Relaxed structures from a DFT study of these cases:
- a 2-atom In cluster on monolayer h-BN
- a single In adatom on monolayer h-BN
- a 3-atom In cluster on monolayer h-BN
- a 4-atom In cluster on monolayer h-BN
- a 5-atom In cluster on monolayer h-BN
- a 6-atom In cluster on monolayer h-BN

They can include metastable forms and reference structures, such as a clean host or a free molecule. Learned potentials proposed many of the starting structures, and made any amorphous part.

A slab (B25In6N25), relaxed in r2SCAN+rVV10:
56
Lattice="12.4975 0 0 6.2488 10.8232 0 0 0 18.5" pbc="T T F"
N 3.749 0.722 1.928
B 2.502 0.002 1.959
B 4.997 -0.001 1.953
N 1.249 0.721 1.979
N 6.25 0.721 1.956
N 8.749 0.722 1.985
N 11.248 0.721 1.995
B 1.25 2.167 1.999
B 3.747 2.163 1.968
B 6.25 2.165 1.963
B 8.75 2.166 1.991
B 11.248 2.165 2.016
N 2.499 2.886 1.987
N 5 2.886 1.977
N 7.499 2.887 1.972
N 9.998 2.886 2.017
N 12.498 2.886 2.026
B 2.499 4.329 2.022
B 4.998 4.331 2.001
B 7.5 4.33 2.002
B 9.999 4.33 2.031
B 12.498 4.33 2.043
N 3.749 5.051 2.021
N 6.249 5.051 2.009
N 8.748 5.051 2.021
N 11.248 5.051 2.045
N 13.748 5.051 2.042
B 3.749 6.494 2.03
B 6.248 6.494 2.014
B 8.749 6.494 2.016
B 11.249 6.494 2.037
B 13.747 6.494 2.042
N 4.999 7.215 2.02
N 7.498 7.216 2.002
N 9.998 7.216 2.017
N 12.497 7.216 2.031
N 14.997 7.215 2.034
B 4.998 8.658 2.003
B 7.497 8.658 1.981
B 10 8.659 1.985
B 12.496 8.658 2.002
B 14.997 8.658 2.017
N 6.248 9.379 1.97
N 8.748 9.381 1.971
N 11.248 9.38 1.965
N 13.747 9.379 1.995
N 16.247 9.379 2.008
B 6.247 10.821 1.98
B 13.749 10.821 1.974
B 16.247 10.822 1.998
In 0.79 0.368 5.426
In 7.132 0.707 5.399
In 5.612 3.203 5.403
In 8.548 8.693 5.42
In 3.231 1.744 5.904
In 10.947 10.139 5.903

A slab (B25In6N25), relaxed in r2SCAN+rVV10:
56
Lattice="12.4975 0 0 6.2488 10.8232 0 0 0 18.5" pbc="T T F"
N 14.997 7.214 1.942
B 14.998 8.658 1.942
N 16.245 9.38 1.923
B 0.001 0 1.98
B 2.5 0.001 2.008
B 4.999 0.002 2.02
B 7.499 0.001 1.993
N 1.25 0.721 1.989
N 3.749 0.722 2.027
N 6.249 0.721 2.024
N 8.748 0.722 1.986
N 11.247 0.722 1.986
B 1.251 2.165 2.007
B 3.75 2.165 2.034
B 6.249 2.164 2.042
B 8.747 2.165 2.023
B 11.247 2.167 2.005
N 2.499 2.886 2.02
N 4.999 2.887 2.044
N 7.498 2.886 2.045
N 9.998 2.886 2.025
N 12.498 2.886 2.007
B 2.5 4.329 2.003
B 5 4.329 2.032
B 7.499 4.329 2.045
B 9.997 4.33 2.032
B 12.496 4.33 2.006
N 3.749 5.051 2.003
N 6.249 5.051 2.033
N 8.748 5.051 2.04
N 11.248 5.051 2.016
N 13.747 5.051 1.985
B 3.752 6.494 1.968
B 6.249 6.494 2.006
B 8.749 6.493 2.026
B 11.247 6.494 2.001
B 13.746 6.494 1.959
N 5 7.216 1.96
N 7.499 7.215 2.008
N 9.998 7.216 2.016
N 12.497 7.216 1.958
B 7.5 8.657 1.993
B 9.999 8.658 2.009
B 12.497 8.659 1.971
B 17.493 8.658 1.954
N 6.248 9.38 1.974
N 8.748 9.38 2.004
N 11.248 9.38 2
N 13.748 9.38 1.961
B 16.244 10.821 1.967
In 11.551 1.098 5.416
In 6.937 9.498 5.425
In 14.802 6.306 5.455
In 13.177 8.729 5.456
In 4.599 7.938 5.833
In 15.51 10.293 5.875

A slab (B25In6N25, net moment 2 μB), relaxed in r2SCAN+rVV10:
56
Lattice="12.4975 0 0 6.2488 10.8232 0 0 0 18.5" pbc="T T F"
B 0.002 0.001 1.95
B 4.999 8.659 1.933
N 6.249 9.38 1.928
N 16.246 9.38 1.929
B 2.5 0.001 1.99
B 4.999 0 2.022
B 7.498 0 2.002
B 9.997 0 1.959
N 1.25 0.722 1.967
N 3.749 0.722 2.017
N 6.249 0.722 2.025
N 8.749 0.721 1.993
N 11.248 0.721 1.959
B 1.251 2.165 2
B 3.749 2.165 2.025
B 6.249 2.165 2.034
B 8.748 2.165 2.02
B 11.248 2.166 1.999
N 2.499 2.886 2.02
N 4.999 2.886 2.035
N 7.499 2.886 2.035
N 9.998 2.886 2.022
N 12.498 2.886 2.009
B 2.499 4.329 2.018
B 4.999 4.329 2.024
B 7.499 4.329 2.033
B 9.998 4.33 2.034
B 12.498 4.329 2.023
N 3.749 5.051 2.01
N 6.249 5.051 2.02
N 8.748 5.051 2.033
N 11.248 5.051 2.032
N 13.747 5.051 2.017
B 6.25 6.493 1.988
B 8.749 6.494 2.018
B 11.248 6.494 2.027
B 13.747 6.493 1.999
B 16.245 6.493 1.975
N 4.999 7.216 1.957
N 7.498 7.215 1.988
N 9.998 7.215 2.024
N 12.497 7.215 2.013
N 14.996 7.215 1.96
B 7.5 8.658 1.966
B 9.999 8.658 2.012
B 12.497 8.658 2.007
B 14.996 8.657 1.957
N 8.748 9.38 1.987
N 11.248 9.38 2.018
N 13.747 9.38 1.984
In 11.559 0.668 5.507
In 4.435 7.404 5.5
In 6.931 9.117 5.492
In 15.317 9.783 5.502
In 5.694 8.248 8.089
In 16.56 10.624 8.106

A slab (B25In6N25, net moment 2 μB), relaxed in r2SCAN+rVV10:
56
Lattice="12.4975 0 0 6.2488 10.8232 0 0 0 18.5" pbc="T T F"
B 2.5 4.327 1.943
N 3.749 5.051 1.947
N 13.747 5.05 1.922
B 3.751 6.495 1.946
B 13.748 6.494 1.923
N 12.498 7.215 1.945
N 14.997 7.216 1.919
B 0 0 2.023
B 2.5 0 2.029
B 4.999 0 2.025
B 7.498 0.001 2.007
B 9.998 0.001 2.011
N 1.25 0.722 2.02
N 3.749 0.722 2.026
N 6.249 0.722 2.026
N 8.748 0.722 2.021
N 11.248 0.722 2.021
B 1.25 2.164 1.991
B 3.749 2.164 2.005
B 6.249 2.164 2.033
B 8.748 2.165 2.036
B 11.247 2.164 2.014
N 2.499 2.886 1.967
N 4.999 2.886 2.014
N 7.498 2.886 2.042
N 9.998 2.886 2.028
N 12.497 2.886 1.985
B 5 4.328 1.996
B 7.499 4.329 2.039
B 9.998 4.329 2.02
B 12.496 4.328 1.96
N 6.248 5.051 2.024
N 8.748 5.051 2.037
N 11.248 5.051 1.98
B 6.249 6.494 2.017
B 8.748 6.493 2.034
B 11.246 6.493 1.98
N 4.999 7.215 1.984
N 7.498 7.215 2.036
N 9.999 7.215 2.018
B 5 8.659 1.998
B 7.499 8.658 2.035
B 9.998 8.659 2.025
B 12.498 8.661 1.974
B 14.996 8.661 1.955
N 6.249 9.38 2.024
N 8.749 9.38 2.038
N 11.248 9.38 2.012
N 13.747 9.381 1.963
N 16.247 9.38 1.984
In 13.477 4.189 5.496
In 3.743 4.981 5.5
In 12.629 7.083 5.488
In 15.393 7.875 5.473
In 13.058 5.653 8.097
In 15.817 6.449 8.089

A slab (B25In6N25), relaxed in PBEsol:
56
Lattice="12.5185 0 0 6.2592 10.8413 0 0 0 18.5311" pbc="T T F"
N 3.755 0.722 1.947
B 2.506 0 1.976
B 5.005 -0.001 1.97
B 7.511 -0.001 1.988
B 10.015 0 2.001
N 1.253 0.723 1.993
N 6.259 0.723 1.97
N 8.763 0.723 1.993
N 11.267 0.722 2.003
B 1.252 2.17 2.006
B 3.754 2.166 1.983
B 6.26 2.169 1.979
B 8.764 2.169 1.996
B 11.267 2.169 2.016
N 2.504 2.891 1.994
N 5.007 2.891 1.988
N 7.512 2.892 1.98
N 10.015 2.891 2.016
N 12.519 2.891 2.024
B 2.503 4.337 2.02
B 5.007 4.338 2.006
B 7.512 4.337 2.003
B 10.015 4.337 2.025
B 12.519 4.337 2.035
N 3.756 5.059 2.018
N 6.26 5.06 2.009
N 8.763 5.06 2.018
N 11.267 5.059 2.037
N 13.77 5.059 2.035
B 3.754 6.505 2.022
B 6.258 6.506 2.01
B 8.764 6.505 2.014
B 11.268 6.505 2.029
B 13.771 6.504 2.033
N 5.006 7.227 2.014
N 7.511 7.228 2.004
N 10.015 7.227 2.016
N 12.519 7.228 2.027
N 15.022 7.228 2.027
B 5.006 8.672 2.001
B 7.508 8.673 1.992
B 10.017 8.673 1.994
B 12.519 8.672 2.004
B 15.022 8.672 2.013
N 6.257 9.395 1.98
N 8.763 9.394 1.982
N 11.268 9.395 1.975
N 13.771 9.396 1.999
N 16.274 9.396 2.006
B 6.259 10.84 1.995
In 0.739 0.401 5.497
In 7.053 0.734 5.466
In 5.543 3.227 5.477
In 8.499 8.747 5.492
In 3.168 1.776 6.014
In 10.893 10.183 6.001

A slab (B25In6N25), relaxed in rev-vdW-DF2:
56
Lattice="12.5465 0 0 6.2732 10.8656 0 0 0 18.5725" pbc="T T F"
N 3.763 0.724 1.947
B 2.511 0 1.969
B 5.017 0 1.966
B 7.528 -0.001 1.987
B 10.037 -0.001 2.009
N 1.255 0.724 1.991
N 6.273 0.725 1.966
N 8.783 0.725 1.996
N 11.292 0.724 2.008
B 1.255 2.174 2.009
B 3.762 2.172 1.98
B 6.274 2.174 1.97
B 8.783 2.174 1.997
B 11.292 2.174 2.023
N 2.509 2.897 2
N 5.019 2.898 1.984
N 7.529 2.898 1.978
N 10.037 2.898 2.023
N 12.547 2.897 2.033
B 2.509 4.346 2.031
B 5.018 4.348 2.005
B 7.529 4.347 2.003
B 10.038 4.347 2.035
B 12.547 4.346 2.049
N 3.764 5.071 2.027
N 6.273 5.071 2.01
N 8.783 5.071 2.023
N 11.292 5.071 2.05
B 3.763 6.52 2.037
B 6.272 6.52 2.015
B 8.783 6.519 2.015
B 11.293 6.519 2.04
N 5.018 7.244 2.025
N 7.528 7.244 2.003
N 10.037 7.244 2.018
N 12.546 7.245 2.042
N 15.056 7.244 2.044
B 5.018 8.692 2.011
B 7.526 8.692 1.983
B 10.039 8.692 1.99
B 12.546 8.693 2.015
B 15.056 8.692 2.028
N 6.272 9.416 1.979
N 8.782 9.416 1.975
N 11.292 9.417 1.979
N 13.801 9.417 2.009
N 16.31 9.417 2.019
B 6.272 10.864 1.992
N 13.801 5.071 2.052
B 13.801 6.519 2.051
In 7.096 0.763 5.53
In 0.657 0.442 5.589
In 5.574 3.305 5.551
In 8.441 8.76 5.564
In 3.151 1.823 6.003
In 10.891 10.219 5.967

A slab (B25In6N25, net moment 2 μB), relaxed in PBEsol:
56
Lattice="12.5185 0 0 6.2592 10.8413 0 0 0 18.5311" pbc="T T F"
N 6.259 9.396 1.948
N 16.274 9.396 1.946
B 0.002 0.001 1.967
B 2.504 0.001 1.997
B 5.007 0 2.018
B 7.51 0 2.002
B 10.014 0 1.97
N 1.252 0.723 1.979
N 3.756 0.723 2.017
N 6.259 0.723 2.021
N 8.763 0.723 1.994
N 11.267 0.723 1.971
B 1.252 2.168 2.006
B 3.756 2.168 2.023
B 6.259 2.168 2.029
B 8.763 2.169 2.016
B 11.267 2.17 2.003
N 2.503 2.891 2.019
N 5.007 2.891 2.031
N 7.511 2.891 2.03
N 10.015 2.891 2.02
N 12.518 2.891 2.014
B 2.503 4.337 2.017
B 5.007 4.337 2.023
B 7.512 4.337 2.029
B 10.015 4.337 2.028
B 12.518 4.337 2.023
N 3.755 5.06 2.014
N 6.26 5.06 2.02
N 8.763 5.059 2.029
N 11.267 5.059 2.028
N 13.77 5.059 2.016
B 6.261 6.504 1.997
B 8.764 6.504 2.017
B 11.267 6.505 2.023
B 13.77 6.505 2.001
B 16.272 6.505 1.989
N 5.008 7.228 1.973
N 7.512 7.227 1.996
N 10.015 7.227 2.02
N 12.518 7.227 2.011
N 15.021 7.227 1.972
B 5.007 8.674 1.954
B 7.512 8.673 1.982
B 10.015 8.673 2.011
B 12.518 8.672 2.007
B 15.021 8.672 1.973
N 8.764 9.396 1.994
N 11.267 9.396 2.015
N 13.77 9.396 1.989
In 11.612 0.702 5.619
In 4.481 7.46 5.605
In 6.968 9.168 5.597
In 15.387 9.836 5.614
In 5.738 8.301 8.195
In 16.631 10.676 8.215

A slab (B25In6N25, net moment 2 μB), relaxed in rev-vdW-DF2:
56
Lattice="12.5465 0 0 6.2732 10.8656 0 0 0 18.5725" pbc="T T F"
B 5.018 8.693 1.949
N 6.273 9.417 1.948
N 16.31 9.417 1.944
B 0.002 0.001 1.961
B 2.509 0 2.003
B 5.018 0 2.032
B 7.527 0 2.01
B 10.037 0 1.966
N 1.255 0.724 1.979
N 3.764 0.724 2.027
N 6.274 0.724 2.034
N 8.783 0.724 2.001
N 11.292 0.725 1.965
B 1.255 2.173 2.002
B 3.764 2.173 2.031
B 6.273 2.173 2.041
B 8.783 2.174 2.025
B 11.292 2.175 1.997
N 2.509 2.897 2.02
N 5.019 2.897 2.04
N 7.528 2.897 2.042
N 10.038 2.897 2.023
N 12.547 2.898 2.004
B 2.509 4.346 2.018
B 5.018 4.346 2.029
B 7.528 4.346 2.04
B 10.037 4.347 2.036
B 12.547 4.347 2.021
N 3.764 5.07 2.012
N 6.273 5.071 2.028
N 8.783 5.071 2.04
N 11.292 5.071 2.034
N 13.801 5.071 2.017
B 3.762 6.518 1.985
B 6.274 6.519 2
B 8.783 6.519 2.027
B 11.292 6.519 2.034
B 13.801 6.519 2.007
N 5.018 7.244 1.973
N 7.528 7.243 2.001
N 10.037 7.244 2.033
N 12.546 7.244 2.021
N 15.056 7.243 1.974
B 7.529 8.692 1.981
B 10.037 8.692 2.023
B 12.546 8.692 2.018
B 15.055 8.691 1.971
N 8.782 9.417 2.001
N 11.292 9.417 2.029
N 13.801 9.417 1.997
In 11.697 0.759 5.61
In 4.46 7.486 5.567
In 7.038 9.186 5.565
In 15.395 9.93 5.57
In 5.759 8.31 8.209
In 16.676 10.742 8.235
